Relaxed surfaces of La3ZnRhS7 (P63)

Miller indices refer to the conventional cell with roughly a = 10.2 Å, c = 6.2 Å. A slab's termination, or an adsorbate's site, needn't be the most stable one. Unless it was free, the lattice is the bulk crystal's, which may come from another functional.

A (10-10) slab (12 La, 4 Rh, 28 S and 4 Zn atoms), relaxed in r2SCAN:
48
Lattice="6.3394 0 0 0 10.0541 0 0 0 32.7868" pbc="T T F"
S 4.856 2.977 7.97
S 4.934 7.884 8.408
La 5.876 5.297 8.771
S 1.87 0.013 8.954
Zn 6.099 9.565 9.371
La 3.225 2.265 9.998
S 3.477 5.245 10.289
La 3.124 8.214 10.637
S 0.51 3.552 10.939
S 4.927 0.298 11.172
S 0.454 6.664 11.302
Rh 5.149 5.023 12.048
Rh 1.977 5.02 12.118
S 3.643 3.314 12.812
S 1.699 9.74 12.81
S 3.642 6.514 13.146
La 6.333 1.887 13.346
S 0.385 4.802 13.897
La 6.301 7.734 14.09
S 4.913 0.006 14.92
Zn 2.622 10.046 14.928
La 3.146 4.61 15.434
S 1.686 1.979 15.72
S 1.689 8.361 16.241
S 4.859 6.72 16.546
S 4.856 3.048 17.067
La 6.316 0.417 17.352
S 1.743 5.021 17.867
Zn 5.792 5.035 17.859
La 3.132 7.347 18.697
S 3.555 0.225 18.89
La 3.163 3.14 19.44
S 0.472 8.568 19.641
S 0.473 1.713 19.975
S 4.868 5.341 19.977
Rh 1.979 0.004 20.739
Rh 5.146 0.007 20.669
S 3.624 8.417 21.484
S 1.757 4.73 21.615
S 3.68 1.475 21.847
La 6.294 6.867 22.15
S 0.307 9.836 22.497
La 0.055 2.762 22.789
Zn 2.929 5.516 23.416
S 5.04 5.014 23.833
La 2.706 9.784 24.016
S 1.764 7.197 24.379
S 1.686 2.051 24.817

A (10-10) slab (12 La, 4 Rh, 28 S and 4 Zn atoms), relaxed in r2SCAN:
48
Lattice="6.3394 0 0 0 10.0541 0 0 0 34.9994" pbc="T T F"
La 3.112 9.936 8.064
S 4.574 1.854 8.973
S 4.588 8.157 9.249
S 1.547 0.044 10.191
Zn 5.562 0.049 10.21
S 3.678 5.132 11.423
La 3.099 2.237 11.517
La 3.034 8.049 11.85
S 0.575 3.508 12.13
S 4.85 0.174 12.371
S 0.553 6.606 12.386
Rh 2.114 5.003 13.212
Rh 5.281 5.003 13.17
S 1.744 9.858 13.854
S 3.749 3.34 14.061
S 3.74 6.536 14.232
La 0.037 1.99 14.6
S 0.531 4.863 15.082
La 0.034 7.749 15.114
Zn 2.666 0.001 16.024
S 4.953 10.037 15.989
La 3.173 4.729 16.577
S 1.764 1.96 16.908
S 1.765 8.311 17.277
S 4.935 6.771 17.722
S 4.934 3.067 18.091
La 0.003 0.298 18.422
S 1.784 5.044 19.01
Zn 5.835 5.026 18.975
S 3.701 0.164 19.918
La 3.203 7.332 19.885
La 3.207 3.037 20.399
S 0.57 8.545 20.767
S 0.58 1.687 20.939
S 4.913 5.223 21.145
Rh 2.111 0.024 21.829
Rh 5.284 0.024 21.788
S 1.68 4.853 22.629
S 3.722 8.475 22.614
S 3.745 1.519 22.869
La 6.204 7.032 23.149
La 6.268 2.79 23.482
S 0.508 9.949 23.577
Zn 2.392 4.978 24.79
S 4.717 4.983 24.809
S 1.418 6.924 25.75
S 1.404 3.173 26.027
La 6.282 5.146 26.935

A (10-11) slab (18 La, 6 Rh, 42 S and 6 Zn atoms), relaxed in r2SCAN with the first 34 atoms held:
72
Lattice="10.0541 0 0 5.027 10.7704 0 0 0 31.4715" pbc="T T F"
Zn 5.027 9.481 12.525
La 9.632 10.175 12.666
S 11.737 5.287 12.945
S 4.727 7.223 13.016
S 3.046 1.73 13.095
S 8.576 5.001 13.153
S 6.708 1.309 13.402
Zn 5.027 2.923 13.379
Rh 10.054 6.795 13.767
La 10.476 2.843 14.083
S 10.054 0.058 14.375
S 11.532 8.628 14.433
S 8.371 8.342 14.642
S 5.027 4.27 15.23
La 3.139 6.371 15.436
La 7.337 5.78 15.866
La 7.744 0.199 16.008
S 8.373 2.959 16.121
S 10.258 6.272 16.149
Rh 10.054 8.661 16.329
S 1.981 2.538 16.428
La 6.915 10.379 16.438
S 5.328 7.815 16.506
S 4.823 0.318 16.563
Zn 10.054 2.442 17.65
La 4.605 3.136 17.791
S 9.754 0.184 18.141
S 11.737 9.018 18.07
S 3.046 5.461 18.22
S 8.576 8.732 18.278
S 6.708 5.041 18.526
Zn 5.027 6.654 18.504
Rh 10.054 10.526 18.892
La 10.476 6.574 19.208
S 1.693 1.536 8.073
S 8.48 1.406 8.17
Rh 10.058 2.934 8.845
S 5.029 7.293 9.121
La 5.207 10.088 9.113
S 11.568 4.832 9.378
S 8.431 4.598 9.542
S 4.968 0.516 10.103
La 3.042 2.493 10.375
La 7.205 2.044 10.656
La 12.92 7.02 10.878
S 10.187 2.487 11.047
La 6.902 6.614 11.127
S 13.241 9.886 11.063
Rh 10.065 4.885 11.243
S 5.217 4.139 11.309
S 6.997 9.575 11.271
S 9.902 7.299 11.432
S 10.049 3.773 19.535
S 6.545 1.583 19.596
S 3.329 1.281 19.823
S 5.065 7.993 20.354
La 13.205 10.086 20.547
La 7.624 3.935 21.055
La 7.443 9.462 21.065
S 8.345 6.676 21.25
S 10.308 10.063 21.253
Rh 5.028 1.605 21.375
La 1.848 3.277 21.575
S 11.993 6.208 21.649
S 0.4 0.722 21.769
S 4.82 3.873 22.081
Zn 9.963 5.86 22.572
La 4.577 6.811 22.781
S 9.606 3.782 23.22
S 13.083 9.083 23.289
Zn 5.053 9.98 23.41
S 6.701 8.511 23.679

A (11-21) slab (18 La, 6 Rh, 42 S and 6 Zn atoms), relaxed in r2SCAN with the first 27 atoms held:
72
Lattice="11.8858 0 0 -0.8711 11.8539 0 0 0 27.9464" pbc="T T F"
La 5.41 2.802 11.759
S 5.597 8.704 12.082
S 1.462 8.93 12.249
S 4.305 0.369 12.697
S 8.538 10.789 12.733
S 1.447 2.715 12.901
Rh 7.848 8.446 12.886
S 7.193 6.14 13.08
Zn 0.522 4.826 13.244
S 7.644 2.027 13.318
La 10.639 1.678 13.409
S 10.134 8.225 13.731
La 5.779 11.186 13.899
S 10.235 4.423 13.983
La 4.445 6.731 14.059
S 4.546 3.735 14.399
S -0.234 11.459 14.542
S 1.743 6.14 14.667
Rh 9.538 10.265 14.855
La 3.099 1.388 15.048
S 3.661 9.374 15.052
Zn 6.465 2.694 15.214
La 0.894 8.787 15.208
S 7.46 9.109 15.209
La 8.791 6.441 15.698
S 9.849 0.489 16.021
S 5.714 0.715 16.188
S 2.262 5.141 8.217
La 1.342 11.357 8.243
S 0.238 8.931 8.505
S 5.131 7.049 8.844
S 8.992 10.76 8.909
Rh 4.361 4.736 9.116
S 3.77 2.418 9.333
S 3.459 10.231 9.356
La 6.391 9.768 9.533
La 2.344 7.525 9.813
S 6.758 4.547 9.859
Zn 9.062 0.677 10.025
La 1.222 3.31 10.179
S 6.885 0.467 10.45
S 1.116 0.143 10.575
S 10.306 2.492 10.588
S 8.239 7.719 10.628
La 10.7 9.472 10.928
Rh 6.119 6.58 10.965
S 0.069 5.826 11.091
S 4.029 5.428 11.242
La 9.226 5.014 11.378
Zn 2.22 10.873 11.354
S 7.667 3.978 16.693
S 0.905 2.582 16.811
S 4.838 6.398 16.842
Rh 0.206 0.165 16.85
S 10.54 9.763 16.981
La 2.154 5.354 17.333
Zn 3.864 8.566 17.256
S 11.002 5.511 17.418
S 2.473 0.055 17.713
S 1.717 7.99 17.867
La 7.76 10.343 17.888
La 9.894 2.758 18.1
S 7.93 7.428 18.391
Rh 1.905 1.973 18.744
S 5.1 9.801 18.728
La 6.322 5.048 18.846
La 5.267 0.588 18.861
S 3.925 3.326 18.933
Zn 9.552 6.013 19.043
S -0.029 0.851 19.161
S 7.986 0.871 19.232
S 8.725 4.313 20.219

A (11-20) slab (18 La, 6 Rh, 42 S and 6 Zn atoms), relaxed in r2SCAN:
72
Lattice="6.3394 0 0 0 17.4142 0 0 0 31.1283" pbc="T T F"
La 5.967 10.716 8.223
S 1.494 3.585 8.479
S 5.003 13.083 8.837
S 0.448 7.97 8.864
La 0.1 1.177 9.003
S 3.56 9.745 9.013
La 0.076 5.36 10.175
S 3.702 6.856 10.333
S 1.809 14.49 10.332
S 4.892 2.978 10.426
S 4.95 16.729 10.357
Zn 2.591 3.027 10.475
Rh 2.033 8.653 10.529
Rh 5.195 8.686 10.544
Zn 5.881 14.571 10.514
S 0.523 10.524 10.795
La 3.163 12.15 10.938
S 1.781 0.92 11.047
S 0.458 7.637 12.014
S 1.67 4.265 12.212
S 3.627 9.445 12.228
La 3.081 16.005 12.33
S 4.897 13.724 12.478
La 6.187 2.063 12.909
La 3.161 6.676 13.231
S 1.681 12.435 13.584
La 6.284 10.056 13.708
S 4.843 4.483 13.887
S 0.464 16.696 13.879
S 3.631 1.058 14.078
La 6.292 14.062 15.133
S 4.863 7.911 15.269
S 3.63 15.586 15.338
S 1.733 5.785 15.537
Zn 2.617 11.624 15.545
Rh 2.009 0.001 15.559
Rh 5.179 -0.001 15.569
Zn 5.787 5.79 15.583
S 4.902 11.629 15.591
S 0.461 1.828 15.79
S 1.693 9.503 15.859
La 3.122 3.353 15.995
S 0.461 16.356 17.05
S 3.634 0.718 17.25
S 1.673 12.931 17.241
La 3.114 7.358 17.42
S 4.851 4.979 17.545
La 6.331 10.738 17.897
La 3.017 15.351 18.22
S 1.727 3.69 18.65
La 6.251 1.409 18.798
S 0.457 7.969 18.901
S 4.84 13.149 18.916
S 3.628 9.777 19.114
S 4.95 16.494 20.081
La 6.333 5.264 20.19
S 3.692 6.89 20.333
Zn 2.711 2.843 20.615
Rh 2.025 8.728 20.584
Rh 5.203 8.762 20.599
S 1.722 14.436 20.702
Zn 5.76 14.387 20.653
S 1.78 0.685 20.771
S 4.979 2.924 20.796
S 0.532 10.558 20.795
La 3.245 12.054 20.954
S 0.39 7.67 22.116
La 3.269 16.237 22.125
S 1.834 4.331 22.291
S 3.618 9.444 22.264
S 4.664 13.829 22.65
La 2.797 6.699 22.906

A (11-22) slab (24 La, 8 Rh, 56 S and 8 Zn atoms), relaxed in r2SCAN with the first 39 atoms held:
96
Lattice="11.8858 0 0 0 17.4142 0 0 0 28.5437" pbc="T T F"
Rh 4.467 0 11.923
Rh 10.409 8.707 11.923
S 0.81 7.972 12.394
Zn 4.775 11.609 12.411
Zn 10.717 14.512 12.411
S 6.58 1.09 12.503
S 2.856 12.927 12.52
La 11.353 5.326 12.628
S 8.544 13.715 12.68
La 4.696 3.381 13.078
S 1.701 3.699 13.248
S 5.502 15.589 13.182
S 7.39 4.487 13.408
S 11.099 10.532 13.401
La 3.456 7.382 13.86
La 9.042 2.056 14.085
S 10.022 7.618 14.08
S 6.222 7.919 14.144
S 3.906 0.735 14.189
S 5.995 11.609 14.347
S 0.052 14.512 14.347
La 2.755 15.358 14.302
S 11.657 0.788 14.465
La 8.341 10.032 14.527
Rh 6.157 0 14.604
Rh 0.214 8.707 14.604
Zn 0.522 2.902 15.093
Zn 6.465 5.805 15.093
S 8.443 16.679 15.075
S 10.489 4.22 15.201
S 2.328 9.797 15.184
La 7.1 14.033 15.309
S 4.292 5.008 15.361
La 0.444 12.088 15.759
S 1.25 6.882 15.864
S 9.335 12.406 15.929
S 6.847 1.825 16.082
S 3.138 13.194 16.089
La 11.089 16.089 16.541
S 2.12 15.499 8.039
S 7.924 10.571 8.152
S 2.866 11.466 8.902
S 8.767 14.684 8.88
S 0.629 0.874 8.982
S 6.629 7.663 9.015
La 11.36 15.683 9.151
La 5.318 10.192 9.304
Rh 8.644 8.769 9.409
Rh 2.681 17.313 9.4
S 10.846 9.749 9.837
S 5.036 16.588 9.755
La 3.541 14.011 9.976
La 9.062 12.179 10.202
S 9.735 6.863 10.583
S 6.019 12.616 10.606
S 3.498 1.767 10.709
S 11.762 13.299 10.665
La 7.568 15.881 11.095
La 1.405 10.743 11.178
S 2.365 16.362 11.419
S 8.197 9.514 11.484
S 10.301 16.712 11.576
S 10.246 3.013 11.688
S 4.329 5.785 11.732
La 6.964 6.748 11.66
La 0.652 1.419 11.774
S 4.04 9.498 11.78
La 4.804 10.714 16.717
S 5.889 16.338 16.776
La 10.366 6.704 16.904
S 11.655 9.4 16.883
S 1.972 16.628 16.878
S 1.817 2.949 16.974
S 7.666 5.765 17.04
Rh 7.878 0.051 17.177
La 4.094 1.213 17.213
Rh 1.946 8.675 17.176
S 7.45 9.452 17.171
Zn 7.973 11.623 17.536
Zn 1.991 14.482 17.548
La 3.027 5.387 17.859
S 6.182 12.854 17.904
S 4.081 8.147 18.134
S 11.849 13.754 18.051
S 9.847 0.872 18.232
La 8.081 3.346 18.421
S 5.148 3.579 18.647
S 10.699 4.499 18.806
La 6.852 7.368 19.121
La 0.512 2.217 19.255
S 9.549 7.955 19.461
S 2.927 0.832 19.845
Zn 3.569 2.94 20.133
Zn 9.526 5.862 20.174
S 1.931 4.432 20.349
S 7.521 5.034 20.667

A (21-31) slab (24 La, 8 Rh, 56 S and 8 Zn atoms), relaxed in r2SCAN with the first 39 atoms held:
96
Lattice="11.8858 0 0 -2.5101 15.9855 0 0 0 27.9674" pbc="T T F"
Zn 4.55 0.272 11.75
S 6.997 3.585 11.74
La 2.487 8.287 11.914
Rh 7.419 5.941 11.97
S 7.807 8.343 12.232
S 7.057 13.982 12.161
S -1.743 11.803 12.317
S 9.67 5.192 12.361
La 3.095 12.871 12.44
S -0.279 8.233 12.52
S 1.92 5.395 12.555
S 4.693 10.24 12.586
S 3.329 1.896 12.804
S 3.958 15.631 12.914
La 7.441 11.304 13.003
La 4.534 4.386 13.412
Rh 5.729 8.189 13.431
S -1.73 15.336 13.662
La 8.88 2.819 13.975
Zn 7.982 14.677 14.184
S -0.011 2.788 14.334
S 6.729 6.186 14.306
La 9.488 7.403 14.5
S 1.752 11.234 14.531
Zn 1.168 4.769 14.671
S 3.615 8.082 14.661
La -0.894 12.784 14.835
Rh 4.038 10.438 14.891
S 6.186 2.493 15.082
S 9.272 0.315 15.238
S 4.426 12.84 15.152
S 6.289 9.689 15.282
La 2.224 1.382 15.361
S 8.225 12.73 15.44
S -1.462 9.892 15.476
S 1.312 14.737 15.507
S -0.052 6.393 15.725
S 3.087 4.143 15.834
La 4.059 15.802 15.924
S 5.388 6.282 7.803
La 1.405 9.712 8.351
S 4.188 9.674 8.433
S 8.685 2.185 8.748
S 7.813 15.13 8.85
La 6.122 3.82 9.046
Zn 3.553 5.858 9.002
S -1.294 9.204 9.046
La 1.263 14.996 8.968
Rh 10.904 1.361 9.183
S 11.26 3.861 9.34
S 1.725 7.173 9.279
S 1.336 0.596 9.441
Zn 5.052 11.554 9.377
La 6.516 8.379 9.536
S 5.39 0.955 9.584
S 3.803 13.466 9.551
S 8.217 5.744 9.701
S 3.513 3.827 9.905
S 7.148 11.103 9.998
La -0.917 6.643 10.267
La 5.494 15.767 10.388
Rh 9.199 3.672 10.563
S 1.549 10.829 10.763
La 9.585 14.413 11.064
Zn -0.681 10.092 11.18
S 10.217 1.644 11.327
La 1.067 2.863 11.485
S 0.767 14.279 11.458
S 5.141 6.784 11.572
Rh 2.374 12.705 16.379
S 9.202 3.856 16.558
La 1.158 8.94 16.626
La 5.454 7.173 16.868
Zn 6.98 3.202 17.191
S 8.381 7.304 17.2
S 3.446 10.728 17.216
S -1.787 15.833 17.345
La 6.145 12.058 17.389
Zn 9.582 9.304 17.627
S 0.223 12.559 17.568
La 9.981 1.289 17.792
Rh 0.662 14.933 17.801
La 10.616 5.809 18.141
S 2.856 14.181 18.133
S 3.394 1.306 18.173
S 2.96 7.061 18.158
S 7.311 1.23 18.318
S 5.78 4.8 18.308
La 3.069 4.343 18.561
S 7.059 14.396 18.596
S 8.269 10.861 18.723
S -0.474 8.411 18.8
La 9.608 13.332 18.754
S 0.276 3.285 18.876
Rh 1.361 1.114 19.122
S -0.303 15.168 19.985

A (20-21) slab (18 La, 6 Rh, 42 S and 6 Zn atoms), relaxed in r2SCAN with the first 26 atoms held:
72
Lattice="10.0541 0 0 5.027 15.3807 0 0 0 26.3262" pbc="T T F"
S 14.781 14.896 11.329
S 10.054 3.367 11.409
S 11.737 13.046 11.906
S 8.373 6.684 12.088
S 6.505 1.312 12.196
S 8.576 12.846 12.198
Rh 10.054 14.742 12.179
S 3.344 1.111 12.488
S 12.036 6.389 12.517
La 7.744 4.044 12.901
Zn 5.027 10.962 13.104
S 13.1 9.743 13.233
S 4.823 4.341 13.385
La 1.888 3.631 13.503
La 4.605 7.407 13.603
Zn 10.054 6.706 13.702
S 6.708 9.448 13.662
La 10.476 11.122 13.794
La 13.193 14.898 13.894
Rh 5.027 1.974 13.973
S 10.355 1.236 14.422
S 5.027 12.849 14.399
La 7.337 14.485 14.496
S 10.258 15.043 14.599
S 9.754 4.741 14.917
S 10.054 8.593 14.998
S 5.25 14.38 7.727
S 1.217 0.708 8.434
S 11.856 7.892 8.577
S 8.615 7.698 8.685
S 11.569 11.486 8.666
Rh 10.118 9.462 8.817
S 7.588 1.305 8.887
S 8.432 11.245 8.909
La 12.867 14.029 9.403
S 2.971 4.145 9.757
La 6.918 13.615 9.846
S 9.835 14.462 9.83
La 5.039 2.175 9.873
Zn 9.64 1.494 10.03
La 10.459 5.958 10.103
S 6.674 4.319 10.234
Zn 4.721 5.438 10.193
La 13.026 9.65 10.377
Rh 10.054 12.123 10.429
La 7.342 9.168 10.727
S 5.256 11.36 10.743
S 4.94 7.603 10.769
S 10.202 9.833 11.047
S 6.843 2.797 15.465
Rh 5.02 4.599 15.745
S 8.301 11.91 15.711
S 6.566 6.452 15.781
S 3.479 2.541 15.863
S 3.282 6.27 16.013
S 11.977 11.602 16.276
La 7.577 9.184 16.359
Zn 10.142 0.872 16.75
S 13.075 14.948 16.941
La 5.633 0.949 16.977
La 4.615 12.478 17.044
La 11.847 8.69 17.149
Zn 9.917 11.477 17.194
La 8.326 4.765 17.346
S 4.781 9.441 17.336
S 6.603 14.524 17.269
Rh 4.981 7.063 17.414
La 2.279 4.399 17.8
S 10.079 2.709 18.138
S 5.256 4.765 18.18
S 10.466 6.359 18.276
S 9.548 9.75 18.504

A (10-12) slab (24 La, 8 Rh, 56 S and 8 Zn atoms), relaxed in r2SCAN with the first 41 atoms held:
96
Lattice="10.0541 0 0 0 18.5322 0 0 0 29.3746" pbc="T T F"
S 5.231 10.969 12.235
La 0.422 0.064 12.281
S 4.727 4.568 12.467
Zn 5.027 6.874 12.619
La 9.632 7.502 12.946
S 0.301 12.354 13.006
Rh 0 3.949 13.069
Rh 5.027 13.215 13.069
La 7.744 15.523 13.399
La 1.888 14.836 13.649
S 5.027 1.118 13.777
S 8.073 9.618 14.002
S 4.823 15.483 13.965
S 1.478 5.526 14.217
S 1.681 9.129 14.18
S 8.371 5.193 14.338
S 8.373 18.143 14.271
S 1.981 17.654 14.449
La 3.139 3.08 14.556
Zn 0 10.685 14.605
La 7.337 2.393 14.806
S 5.027 7.657 14.77
S 6.71 13.077 14.841
S 3.549 12.745 14.962
S 0.204 2.788 15.214
La 5.449 10.414 15.259
S 9.754 14.918 15.445
Zn 0 17.224 15.598
La 4.605 17.852 15.925
S 5.328 4.172 15.984
Rh 0 5.033 16.048
Rh 5.027 14.299 16.048
La 2.717 7.341 16.378
La 6.915 6.655 16.628
S 0 11.468 16.755
S 9.85 7.302 16.944
S 3.046 1.436 16.98
S 6.708 0.947 17.158
S 3.346 9.962 17.25
S 6.505 15.877 17.195
S 3.344 15.544 17.317
S 5.031 17.617 7.98
S 1.644 3.313 8.432
S 8.34 3.194 8.509
S 5.037 5.75 8.772
La 2.905 0.836 8.854
La 7.239 0.652 8.998
S 3.49 10.708 9.143
S 6.763 10.833 9.133
S 0.067 0.511 9.411
La 5.212 8.418 9.511
S 5.094 2.161 10.052
Rh 0.004 2.823 10.063
La 4.858 15.812 10.114
Rh 5.068 11.976 10.209
La 2.85 4.974 10.395
La 6.948 4.623 10.548
S 10.019 9.295 10.791
S 9.935 5.113 10.996
S 3.063 17.668 11.112
S 6.801 17.452 11.208
S 3.394 13.457 11.331
S 6.58 13.694 11.286
S 3.207 7.721 11.353
S 7 7.404 11.473
Zn 4.994 0.389 11.606
La 8.143 11.127 11.611
La 2.229 10.569 11.728
S 10.045 15.832 11.856
S 8.513 2.441 12.008
S 1.703 2.68 11.95
Zn 5.02 2.415 17.352
S 7.02 9.478 17.5
La 8.199 13.476 17.507
S 1.673 4.908 17.849
La 2.42 12.677 17.813
S 9.924 17.98 17.803
S 8.606 4.584 17.982
S 5.319 13.04 18.085
La 0.41 2.203 18.28
Zn 5.006 8.898 18.326
S 4.727 6.716 18.438
Rh 0.012 6.029 18.795
Rh 5.027 15.311 18.823
La 9.552 9.82 18.889
S 0.461 14.48 19.062
La 7.541 17.962 19.506
La 1.74 17.073 19.701
S 4.704 17.3 19.868
S 8.067 11.855 19.963
S 1.687 11.107 20.117
S 8.324 1.958 20.254
Zn 0.073 12.643 20.283
S 1.921 1.267 20.459
Zn 9.94 0.75 21.225
S 9.51 17.086 21.386

A (12-31) slab (24 La, 8 Rh, 56 S and 8 Zn atoms), relaxed in r2SCAN with the first 40 atoms held:
96
Lattice="11.8858 0 0 2.5101 15.9855 0 0 0 28.6448" pbc="T T F"
S 8.331 0.165 11.967
S 9.849 3.499 11.956
La 4.275 15.838 12.045
S 5.714 3.759 12.062
S 0.904 5.68 12.073
La 2.135 8.505 12.053
S 5.124 13.139 12.172
S 7.928 10.743 12.506
Rh 12.1 3.447 12.799
La 10.031 6.353 13.106
La 12.172 13.685 13.098
S 11.445 1.26 13.555
Zn 9.846 9.934 13.552
S 2.501 3.441 13.672
S 4.018 6.775 13.662
La 6.48 8.628 13.713
Zn 4.775 0.027 14.039
S 8.21 13.882 14.226
Rh 1.905 5.695 14.259
La 8.698 2.074 14.358
S 11.067 11.558 14.606
S 7.913 4.88 14.67
S 2.521 13.318 14.799
S 11.713 4.662 14.888
S 1.344 7.996 14.877
S 5.112 15.804 14.853
La 5.146 4.349 14.966
S 9.095 8.256 14.983
S 4.285 10.177 14.994
La 5.516 13.003 14.974
S 5.995 1.651 15.093
S 11.309 15.24 15.427
Rh 3.595 7.944 15.72
La 1.157 2.197 16.018
La 13.413 10.85 16.027
S 2.941 5.758 16.476
Zn 13.228 14.432 16.473
S 5.882 7.938 16.593
S 7.399 11.272 16.583
La 9.862 13.125 16.634
S 11.624 13.675 7.916
S 10.535 10.413 8.048
S 1.353 4.679 8.505
Rh 9.697 12.51 8.629
S 3.748 11.668 8.723
La 4.585 9.039 8.84
S 7.634 4.07 8.979
Zn 12.467 6.728 8.978
S 7.544 11.564 9.116
S 9.085 14.905 9.061
S 9.501 1.028 9.168
La 10.498 3.909 9.185
S 1.822 8.631 9.168
La 12.872 11.47 9.232
S 10.266 6.667 9.416
S 4.53 6.318 9.671
Rh 11.334 14.854 9.905
La 6.812 1.688 10.161
La 9.06 9.303 10.184
Zn 6.517 5.385 10.546
S 10.615 12.656 10.689
S 0.624 2.252 10.771
La 3.069 4.263 10.773
S 13.625 14.909 10.839
Zn 3.897 11.573 11.041
Rh 10.427 1.159 11.348
La 7.83 13.464 11.283
S 4.798 9.454 11.474
S 4.458 0.395 11.634
S 7.678 7.112 11.649
S 11.133 8.816 12.031
S 1.778 11.325 12.003
Zn 8.215 4.614 16.996
La 11.949 6.623 17.171
Rh 5.308 10.154 17.197
S 8.962 2.321 17.368
S 0.072 0.064 17.583
S 3.44 1.904 17.745
La 8.629 8.786 17.697
La 6.245 1.426 17.771
S 6.014 4.283 17.791
S 3.259 9.091 17.823
S 11.341 9.235 17.798
S 4.82 12.557 17.913
S 12.371 12.776 17.858
S 9.364 6.15 18.219
S 12.295 3.818 18.293
S 7.904 14.661 18.394
Rh 7.024 12.364 18.558
La 5.091 15.396 18.725
La 4.45 6.464 18.76
S 6.496 10.273 19.282
La 10.982 1.833 19.425
Zn 2.335 3.054 19.557
S 3.154 4.931 20.456
S 1.464 1.121 20.682
